Relaxed surfaces of MnGeO3 (Pnma)

Miller indices refer to the conventional cell with roughly a = 5.2 Å, b = 7.3 Å, c = 5.1 Å. A slab's termination, or an adsorbate's site, needn't be the most stable one. Unless it was free, the lattice is the bulk crystal's, which may come from another functional.

A (120) slab (16 Ge, 16 Mn and 48 O atoms), relaxed in r2SCAN:
80
Lattice="5.0728 0 0 0 12.7098 0 0 0 25.8524" pbc="T T F"
O 4.904 0.94 6.774
O 0.716 7.331 6.96
Mn 5.069 11.779 7.504
O 3.077 5.219 7.674
Mn 5.059 5.516 7.662
O 4.033 9.887 7.753
Ge 5.01 2.156 7.949
O 1.978 11.708 7.921
O 0.885 3.651 8.005
Ge 0.041 8.548 8.028
Mn 2.419 7.079 8.269
O 3.374 2.61 8.531
O 1.526 9.114 8.787
Mn 2.559 0.704 9.015
Ge 2.511 4.213 9.069
O 4.305 7.395 9.144
Ge 2.619 10.582 9.17
O 0.599 1.333 9.434
O 4.077 11.874 9.42
O 1.366 5.788 9.545
O 4.001 4.855 10.165
O 1.469 11.564 10.486
Ge 5.029 6.413 10.641
O 3.226 9.567 10.601
Mn 5.001 3.069 10.704
O 1.953 3.416 10.72
Ge 5.063 0.034 10.769
O 3.514 1.169 10.95
Mn 0.138 9.835 11.025
O 0.951 7.924 11.249
O 3.559 7.007 11.669
O 0.972 1.103 11.959
Mn 2.589 5.141 11.961
Ge 2.549 8.508 12.032
O 4.516 11.593 12.133
Ge 2.515 2.137 12.178
O 0.541 5.491 12.242
Mn 2.475 11.857 12.385
O 4.013 3.258 12.503
O 1.544 9.995 12.759
O 4.08 9.186 13.097
O 1.476 3.213 13.353
Mn 5.011 7.324 13.47
O 3.078 0.98 13.615
Ge 5.051 4.335 13.678
O 1.979 7.588 13.723
Ge 0.013 10.673 13.823
Mn 0.053 1.33 13.895
O 3.508 5.368 13.897
O 1.022 12.174 14.187
O 3.488 11.257 14.608
Mn 2.674 9.346 14.83
O 0.978 5.302 14.906
O 4.489 3.055 15.136
Ge 2.527 6.438 15.087
Ge 2.493 0.058 15.215
Mn 2.465 3.402 15.151
O 0.689 9.614 15.256
O 4.006 7.617 15.37
O 1.464 1.616 15.692
O 3.902 0.683 16.312
O 3.135 5.138 16.423
O 1.54 7.307 16.436
Ge 0.083 8.6 16.686
O 1.769 11.786 16.712
Ge 5.047 2.258 16.786
Mn 0.023 5.767 16.841
O 4.064 10.068 17.071
O 0.837 3.861 17.326
Mn 4.956 12.102 17.586
Ge 2.578 10.633 17.828
O 3.421 2.82 17.852
Ge 2.473 4.314 17.907
O 4.514 7.473 17.936
O 1.498 9.294 18.103
Mn 2.522 0.955 18.193
O 0.54 1.252 18.182
Mn 2.532 7.401 18.351
O 3.251 11.85 18.897
O 2.368 5.531 19.083

A (140) slab (24 Ge, 24 Mn and 72 O atoms), relaxed in r2SCAN:
120
Lattice="5.0728 0 0 0 22.0408 0 0 0 24.0085" pbc="T T F"
O 2.534 21.989 6.627
O 1.79 10.758 6.905
O 4.226 12.677 7.045
O 4.511 15.508 7.11
O 1.36 2.805 7.184
O 2.929 6.794 7.213
Mn 0.437 17.156 7.411
Ge 2.388 1.404 7.477
Mn 4.896 6.913 7.534
O 2.117 18.239 7.517
Ge 2.604 12.148 7.575
Mn 2.281 20.251 7.625
Mn 2.494 8.878 7.705
O 1.641 13.59 7.847
O 4.054 2.007 7.89
Ge 4.985 14.103 7.936
O 4.52 8.976 8.033
O 0.83 5.223 8.108
Ge 0.025 3.539 8.209
Mn 0.076 10.898 8.15
O 0.393 20.459 8.314
O 3.482 4.413 8.737
Ge 2.453 6.005 8.785
Mn 4.878 0.252 8.916
O 1.437 7.668 9.041
O 3.268 11.423 9.03
O 1.488 16.129 8.952
O 4.311 18.082 9.04
O 1.832 0.956 9.153
Ge 2.588 17.535 9.151
O 4.48 14.044 9.643
O 4.019 6.925 9.667
O 3.388 20.798 9.733
Ge 5.02 8.557 9.832
Mn 2.575 2.871 9.931
O 0.523 3.265 9.932
O 0.981 10.171 9.882
Ge 5.056 19.67 9.892
Mn 2.445 14.545 9.991
O 1.559 18.636 10.126
Mn 4.953 5.295 10.594
O 3.545 9.417 10.622
O 3.975 1.216 10.663
O 1.94 5.648 10.666
Ge 2.512 11.05 10.673
O 1.557 12.675 10.653
O 3.199 16.47 10.773
Mn 0.172 16.776 10.769
O 0.839 21.09 10.834
Ge 2.439 22.031 10.751
Mn 2.556 7.718 11.338
O 4.001 11.954 11.484
Ge 0.068 13.42 11.478
Ge 5.027 2.434 11.623
O 3.555 3.638 11.557
O 0.527 8.124 11.6
O 4.472 18.886 11.569
O 1.496 1.382 11.679
O 1.048 15.069 11.658
Mn 2.462 19.239 11.86
Mn 4.999 10.214 12.149
O 4.032 6.029 12.329
O 3.585 14.383 12.35
Ge 2.491 4.978 12.386
O 1.936 10.567 12.439
O 3.063 21.329 12.409
O 1.019 3.774 12.452
Ge 2.604 16.033 12.531
O 1.465 17.499 12.524
Mn 0.019 21.735 12.672
O 3.376 8.362 13.175
Mn 2.709 12.677 13.24
O 0.664 12.983 13.235
O 4.476 1.763 13.342
O 1.439 6.195 13.346
Ge 4.976 7.421 13.258
Ge 5.048 18.403 13.335
Mn 2.416 2.117 13.415
O 4.094 16.777 13.354
O 1.009 20.035 13.386
O 4.095 10.817 13.883
Mn 4.981 14.907 14.017
O 3.06 4.147 14.077
Mn 0.039 4.54 14.079
Ge 2.52 9.782 14.117
O 3.517 19.281 14.126
Ge 2.483 20.895 14.177
O 1.483 0.487 14.342
O 0.851 8.655 14.276
O 1.944 15.409 14.364
O 4.368 6.455 14.855
Ge 0.052 11.917 14.858
O 1.775 11.37 14.968
O 0.732 18.029 14.978
O 3.974 21.784 14.968
Mn 2.341 7.16 15.094
O 4.024 13.323 15.056
Ge 4.989 1.406 15.224
O 0.946 2.998 15.271
O 2.929 8.993 15.695
Ge 2.561 3.873 15.8
O 3.366 2.188 15.9
Mn 2.612 18.554 15.859
O 1.984 20.477 15.976
O 1.518 5.405 16.118
Ge 2.448 15.35 16.072
O 4.177 15.863 16.161
Mn 5.031 20.575 16.305
Mn 4.818 9.202 16.384
Ge 0.068 17.304 16.433
Mn 2.36 0.498 16.476
Ge 4.924 6.007 16.532
O 4.654 11.214 16.491
Mn 2.974 12.296 16.598
O 0.393 0.618 16.797
O 3.897 4.607 16.825
O 1.972 13.943 16.895
O 1.69 16.775 16.962
O 4.326 18.694 17.103
O 5.071 7.464 17.381

A (010) slab (8 Ge, 8 Mn and 24 O atoms), relaxed in r2SCAN with the first 14 atoms held:
40
Lattice="5.0728 0 0 0 5.1982 0 0 0 27.4918" pbc="T T F"
O 3.532 1.044 12.206
O 4.077 3.643 12.206
Ge 0 0 12.623
Ge 2.536 2.599 12.623
O 0.995 1.555 13.04
O 1.541 4.154 13.04
Mn 2.471 0.261 14.451
O 3.087 2.388 14.451
Mn 0.066 2.861 14.451
O 4.522 4.987 14.451
O 0.995 1.555 15.862
O 1.541 4.154 15.862
Ge 0 0 16.279
Ge 2.536 2.599 16.279
O 3.023 2.338 7.186
O 4.587 4.937 7.186
Mn 2.667 0.33 7.324
Mn 4.942 2.929 7.324
O 0.942 1.598 8.528
O 1.594 4.198 8.528
Ge 0.01 0.006 8.95
Ge 2.526 2.605 8.95
O 3.495 1.002 9.403
O 4.114 3.602 9.403
O 0.556 0.216 10.788
Mn 5.008 2.321 10.81
O 1.981 2.815 10.788
Mn 2.601 4.92 10.81
O 3.556 1.066 16.752
O 4.054 3.665 16.752
O 0.687 0.261 18.1
O 1.849 2.86 18.1
Mn 4.805 2.297 18.25
Mn 2.805 4.896 18.25
O 3.433 1.248 19.57
O 4.176 3.848 19.57
Ge 2.146 2.361 19.853
Ge 0.39 4.96 19.853
O 0.824 1.344 20.528
O 1.712 3.943 20.528

A (100) slab (8 Ge, 8 Mn and 24 O atoms), relaxed in r2SCAN:
40
Lattice="5.0728 0 0 0 7.3113 0 0 0 24.1659" pbc="T T F"
O 1.101 3.768 7.186
O 1.101 7.199 7.186
Mn 0.059 5.483 7.586
Mn 0.21 1.828 7.881
O 3.109 5.483 7.905
Ge 2.44 3.761 8.365
Ge 2.44 7.206 8.365
O 2.153 1.828 8.512
O 4.13 0.318 9.018
O 4.13 3.338 9.018
O 1.562 4.086 9.897
O 1.562 6.881 9.897
Mn 2.485 1.828 10.638
Ge 4.986 3.712 10.697
O 4.445 5.483 10.691
Ge 4.986 7.255 10.697
O 0.428 1.828 10.84
Mn 2.412 5.483 11.235
O 3.492 0.386 11.77
O 3.492 3.27 11.77
O 0.956 4.041 12.397
O 0.956 6.926 12.397
Mn 4.949 1.828 12.933
O 2.964 5.483 13.327
Ge 2.45 0.057 13.47
O 1.909 1.828 13.477
Ge 2.45 3.599 13.47
Mn 5.021 5.483 13.529
O 4.098 0.431 14.27
O 4.098 3.225 14.27
O 1.593 3.973 15.149
O 1.593 6.994 15.149
O 4.689 5.483 15.655
Ge 4.976 0.105 15.802
Ge 4.976 3.551 15.802
O 0.571 1.828 16.261
Mn 2.747 5.483 16.284
Mn 2.595 1.828 16.577
O 3.636 0.113 16.98
O 3.636 3.543 16.98
